Relaxed surfaces of CaSnB2O6 (R-3)

Miller indices refer to the conventional cell with roughly a = 4.9 Å, c = 16.1 Å. A slab's termination, or an adsorbate's site, needn't be the most stable one. Unless it was free, the lattice is the bulk crystal's, which may come from another functional.

A (10-14) slab with H2O added as an adsorbate (12 B, 6 Ca, 2 H, 37 O and 6 Sn atoms), relaxed in r2SCAN with the first 20 atoms held:
63
Lattice="4.8674 7.7718 0 -4.8674 7.7718 0 0 0 22.7546" pbc="T T F"
O 0.957 3.582 6.496
O -0.467 7.348 6.482
O 4.395 7.353 6.479
O 0.958 11.353 6.496
B 0.054 0.638 7.061
O -1.276 4.239 7.126
Ca -2.41 6.4 7.121
Ca 2.456 6.401 7.12
B 0.055 8.408 7.062
O -3.398 8.587 7.092
O 1.47 8.587 7.095
O -1.276 12.01 7.125
B 0.104 4.299 7.294
B 0.104 12.07 7.293
Sn -2.418 10.335 7.384
Sn 2.45 10.336 7.385
O -0.688 1.586 7.821
O -0.689 9.357 7.819
O 0.647 5.162 8.224
O 0.646 12.935 8.223
O -2.999 10.563 9.297
O 1.873 10.561 9.304
O 3.207 6.528 9.351
O -1.667 6.576 9.368
O 1.057 7.329 10.042
Ca 0.003 1.685 10.133
Sn -0.004 5.569 10.113
O -3.829 7.322 10.083
B 2.427 7.347 10.113
B -2.459 7.372 10.146
Ca -0.014 9.443 10.103
B -2.431 11.531 10.11
B 2.441 11.525 10.119
Sn -0.004 13.32 10.137
O -1.056 3.803 10.186
O -1.06 11.561 10.183
O 1.644 4.564 10.874
O 3.015 8.296 10.925
O 1.654 12.32 10.901
O -1.893 8.348 10.952
O -0.659 6 12.003
O -0.641 13.695 12.055
O 0.675 9.492 12.383
O 0.729 1.829 12.453
Sn 2.41 8.524 12.827
Sn -2.441 8.572 12.877
B -0.095 14.59 12.95
B -0.112 6.838 12.951
O -1.506 2.499 13.052
Ca -2.357 4.699 13.126
O -3.581 6.882 13.122
O 1.266 6.877 13.125
B -0.111 2.732 13.161
Ca 2.298 4.704 13.177
O -1.424 10.312 13.192
B -0.009 10.413 13.208
O 0.284 3.844 13.745
O 3.941 7.586 13.727
O -0.958 7.544 13.764
O 0.625 11.375 13.873
H -0.427 12.185 14.763
O -1.243 12.679 15.1
H -0.966 13.57 15.337

A (10-14) slab with H2O added as an adsorbate (12 B, 6 Ca, 2 H, 37 O and 6 Sn atoms), relaxed in r2SCAN with the first 20 atoms held:
63
Lattice="4.8674 7.7718 0 -4.8674 7.7718 0 0 0 22.7546" pbc="T T F"
O 0.957 3.582 6.496
O -0.467 7.348 6.482
O 4.395 7.353 6.479
O 0.958 11.353 6.496
B 0.054 0.638 7.061
O -1.276 4.239 7.126
Ca -2.41 6.4 7.121
Ca 2.456 6.401 7.12
B 0.055 8.408 7.062
O -3.398 8.587 7.092
O 1.47 8.587 7.095
O -1.276 12.01 7.125
B 0.104 4.299 7.294
B 0.104 12.07 7.293
Sn -2.418 10.335 7.384
Sn 2.45 10.336 7.385
O -0.688 1.586 7.821
O -0.689 9.357 7.819
O 0.647 5.162 8.224
O 0.646 12.935 8.223
O -2.963 10.54 9.309
O 1.835 10.555 9.296
O -1.651 6.575 9.412
O 3.194 6.578 9.355
Ca 0.013 1.665 10.09
O -1.074 3.784 10.15
Sn -0.01 5.546 10.132
O -3.813 7.337 10.062
O 1.038 7.32 10.099
B 2.408 7.379 10.133
B -2.411 11.522 10.11
B 2.422 11.519 10.093
Sn -0.002 13.36 10.102
B -2.442 7.361 10.221
Ca -0.078 9.428 10.163
O -1.045 11.595 10.174
O 1.656 4.54 10.882
O 2.991 8.356 10.924
O 1.646 12.343 10.865
O -1.878 8.252 11.095
O -0.673 13.784 12
O -0.551 5.793 12.105
O 0.677 1.799 12.322
O 0.76 9.599 12.429
Sn 2.431 8.577 12.835
O -1.428 10.356 12.947
B -0.089 14.63 12.927
Ca 2.542 4.735 13.035
B -0.045 6.764 12.961
O -1.434 2.597 13.144
B -0.051 2.6 13.148
Ca -2.54 4.774 13.074
O -3.595 6.862 13.09
O 1.347 6.863 13.087
Sn -2.448 8.588 13.078
B -0.05 10.545 13.123
O -0.881 7.49 13.732
O 3.956 7.624 13.727
O 0.413 11.615 13.744
O 0.619 3.475 14.029
H 1.155 2.808 14.579
O -3.012 9.191 14.933
H -3.644 8.57 15.31

A (10-14) slab with H2O added as an adsorbate (12 B, 6 Ca, 2 H, 37 O and 6 Sn atoms), relaxed in r2SCAN with the first 20 atoms held:
63
Lattice="4.8674 7.7718 0 -4.8674 7.7718 0 0 0 22.7546" pbc="T T F"
O 0.957 3.582 6.496
O -0.467 7.348 6.482
O 4.395 7.353 6.479
O 0.958 11.353 6.496
B 0.054 0.638 7.061
O -1.276 4.239 7.126
Ca -2.41 6.4 7.121
Ca 2.456 6.401 7.12
B 0.055 8.408 7.062
O -3.398 8.587 7.092
O 1.47 8.587 7.095
O -1.276 12.01 7.125
B 0.104 4.299 7.294
B 0.104 12.07 7.293
Sn -2.418 10.335 7.384
Sn 2.45 10.336 7.385
O -0.688 1.586 7.821
O -0.689 9.357 7.819
O 0.647 5.162 8.224
O 0.646 12.935 8.223
O -2.976 10.55 9.303
O 1.855 10.559 9.299
O -1.655 6.563 9.39
O 3.2 6.565 9.36
Ca 0.006 1.668 10.093
Sn -0.005 5.556 10.129
O -3.812 7.329 10.067
O 1.046 7.324 10.084
B 2.416 7.37 10.136
Ca -0.038 9.438 10.143
B -2.416 11.523 10.111
B 2.433 11.525 10.102
Sn -0.004 13.347 10.118
O -1.064 3.794 10.167
B -2.441 7.36 10.183
O -1.048 11.581 10.181
O 1.654 4.548 10.881
O 3.001 8.338 10.934
O 1.649 12.338 10.875
O -1.864 8.281 11.026
O -0.671 13.755 12.029
O -0.568 5.868 12.085
O 0.693 1.781 12.312
O 0.741 9.578 12.419
Sn 2.447 8.589 12.844
B -0.085 14.61 12.939
B -0.06 6.813 12.965
Sn -2.452 8.589 12.971
O -1.422 2.582 13.127
Ca -2.494 4.745 13.09
Ca 2.427 4.709 13.083
O -3.581 6.864 13.094
O 1.328 6.898 13.121
O -1.428 10.344 13.058
B -0.008 2.657 13.151
B -0.03 10.518 13.164
O -0.913 7.537 13.735
O 3.974 7.614 13.748
O 0.481 11.56 13.788
O 0.634 3.521 13.95
H 1.287 2.264 14.8
O -3.222 9.099 14.969
H -4.011 8.542 15.084

A (10-14) slab with NH3 added as an adsorbate (12 B, 6 Ca, 3 H, 1 N, 36 O and 6 Sn atoms), relaxed in r2SCAN with the first 20 atoms held:
64
Lattice="4.8674 7.7718 0 -4.8674 7.7718 0 0 0 22.7546" pbc="T T F"
O 0.957 3.582 6.496
O -0.467 7.348 6.482
O 4.395 7.353 6.479
O 0.958 11.353 6.496
B 0.054 0.638 7.061
O -1.276 4.239 7.126
Ca -2.41 6.4 7.121
Ca 2.456 6.401 7.12
B 0.055 8.408 7.062
O -3.398 8.587 7.092
O 1.47 8.587 7.095
O -1.276 12.01 7.125
B 0.104 4.299 7.294
B 0.104 12.07 7.293
Sn -2.418 10.335 7.384
Sn 2.45 10.336 7.385
O -0.688 1.586 7.821
O -0.689 9.357 7.819
O 0.647 5.162 8.224
O 0.646 12.935 8.223
O -2.993 10.563 9.302
O 1.871 10.565 9.299
O -1.66 6.533 9.354
O 3.201 6.573 9.366
O -3.812 7.331 10.042
Ca -0.011 1.676 10.104
Sn -0.003 5.553 10.137
O 1.042 7.325 10.081
B -2.441 7.352 10.114
B 2.412 7.372 10.144
Ca 0.001 9.46 10.129
B -2.425 11.528 10.115
B 2.438 11.533 10.112
Sn -0.003 13.342 10.115
O -1.059 3.794 10.188
O -1.055 11.577 10.18
O 1.654 4.553 10.894
O -1.855 8.305 10.923
O 2.984 8.344 10.949
O 1.645 12.339 10.875
O -0.653 13.76 12.011
O -0.635 5.935 12.06
O 0.673 1.733 12.381
O 0.726 9.594 12.433
Sn -2.459 8.546 12.823
Sn 2.432 8.58 12.869
B -0.094 6.837 12.952
B -0.108 14.611 12.951
Ca 2.471 4.708 13.123
O -3.597 6.89 13.12
O 1.287 6.899 13.129
O -1.491 10.291 13.057
O -1.427 2.547 13.202
B -0.007 2.663 13.213
Ca -2.544 4.719 13.174
B -0.091 10.501 13.162
O -0.93 7.601 13.725
O 3.911 7.547 13.762
O 0.341 11.583 13.775
O 0.622 3.624 13.867
H -0.58 4.494 15.13
N -1.439 5 15.374
H -1.192 5.964 15.569
H -1.82 4.597 16.22

A (10-14) slab with NH3 added as an adsorbate (12 B, 6 Ca, 3 H, 1 N, 36 O and 6 Sn atoms), relaxed in r2SCAN with the first 20 atoms held:
64
Lattice="4.8674 7.7718 0 -4.8674 7.7718 0 0 0 22.7546" pbc="T T F"
O 0.957 3.582 6.496
O -0.467 7.348 6.482
O 4.395 7.353 6.479
O 0.958 11.353 6.496
B 0.054 0.638 7.061
O -1.276 4.239 7.126
Ca -2.41 6.4 7.121
Ca 2.456 6.401 7.12
B 0.055 8.408 7.062
O -3.398 8.587 7.092
O 1.47 8.587 7.095
O -1.276 12.01 7.125
B 0.104 4.299 7.294
B 0.104 12.07 7.293
Sn -2.418 10.335 7.384
Sn 2.45 10.336 7.385
O -0.688 1.586 7.821
O -0.689 9.357 7.819
O 0.647 5.162 8.224
O 0.646 12.935 8.223
O -2.981 10.548 9.3
O 1.857 10.555 9.3
O -1.659 6.579 9.395
O 3.2 6.565 9.356
Ca 0.009 1.675 10.111
Sn -0.01 5.566 10.124
O -3.82 7.331 10.074
O 1.049 7.331 10.08
B 2.419 7.371 10.133
Ca -0.042 9.438 10.147
B -2.421 11.524 10.102
B 2.43 11.524 10.103
Sn -0.007 13.345 10.116
O -1.067 3.8 10.174
B -2.449 7.37 10.193
O -1.054 11.579 10.175
O 1.647 4.553 10.866
O 3.008 8.332 10.938
O 1.643 12.333 10.874
O -1.879 8.295 11.038
O -0.68 13.731 12.023
O -0.58 5.898 12.07
O 0.691 1.797 12.354
O 0.737 9.563 12.421
Sn 2.45 8.577 12.848
B -0.088 14.583 12.933
B -0.066 6.814 12.973
Sn -2.467 8.588 12.987
Ca -2.473 4.729 13.078
Ca 2.401 4.708 13.057
O -3.584 6.839 13.072
O 1.32 6.896 13.132
O -1.418 10.345 13.093
O -1.437 2.562 13.161
B -0.02 2.689 13.175
B -0.016 10.506 13.181
O 3.968 7.579 13.748
O -0.922 7.522 13.761
O 0.52 11.527 13.824
O 0.573 3.631 13.905
H 1.376 2.2 15.072
N -3.184 8.992 15.062
H -3.991 8.394 15.223
H -2.469 8.819 15.758

A (10-14) slab (12 B, 6 Ca, 36 O and 6 Sn atoms), relaxed in r2SCAN with the first 20 atoms held:
60
Lattice="4.8674 7.7718 0 -4.8674 7.7718 0 0 0 22.7546" pbc="T T F"
O 0.957 3.582 6.496
O -0.467 7.348 6.482
O 4.395 7.353 6.479
O 0.958 11.353 6.496
B 0.054 0.638 7.061
O -1.276 4.239 7.126
Ca -2.41 6.4 7.121
Ca 2.456 6.401 7.12
B 0.055 8.408 7.062
O -3.398 8.587 7.092
O 1.47 8.587 7.095
O -1.276 12.01 7.125
B 0.104 4.299 7.294
B 0.104 12.07 7.293
Sn -2.418 10.335 7.384
Sn 2.45 10.336 7.385
O -0.688 1.586 7.821
O -0.689 9.357 7.819
O 0.647 5.162 8.224
O 0.646 12.935 8.223
O -2.998 10.564 9.299
O 1.868 10.565 9.3
O -1.663 6.561 9.361
O 3.204 6.562 9.361
Ca -0.005 1.677 10.123
Sn -0.005 5.562 10.123
O -3.821 7.328 10.062
O 1.046 7.328 10.062
B -2.451 7.366 10.133
B 2.416 7.367 10.133
Ca -0.005 9.449 10.122
B -2.427 11.529 10.111
B 2.44 11.529 10.112
Sn -0.006 13.334 10.122
O -1.058 3.797 10.184
O -1.057 11.569 10.183
O 1.652 4.56 10.884
O -1.878 8.33 10.944
O 2.989 8.331 10.944
O 1.651 12.333 10.883
O -0.655 5.961 12.023
O -0.656 13.733 12.022
O 0.681 1.765 12.425
O 0.681 9.538 12.425
Sn -2.457 8.559 12.859
Sn 2.411 8.56 12.859
B -0.112 6.827 12.952
B -0.112 14.598 12.951
Ca -2.469 4.722 13.121
Ca 2.401 4.721 13.122
O -3.6 6.885 13.119
O 1.268 6.886 13.119
O -1.478 10.308 13.149
O -1.477 2.537 13.151
B -0.061 2.713 13.184
B -0.063 10.486 13.183
O -0.965 7.544 13.749
O 3.903 7.544 13.749
O 0.465 3.768 13.768
O 0.461 11.543 13.767
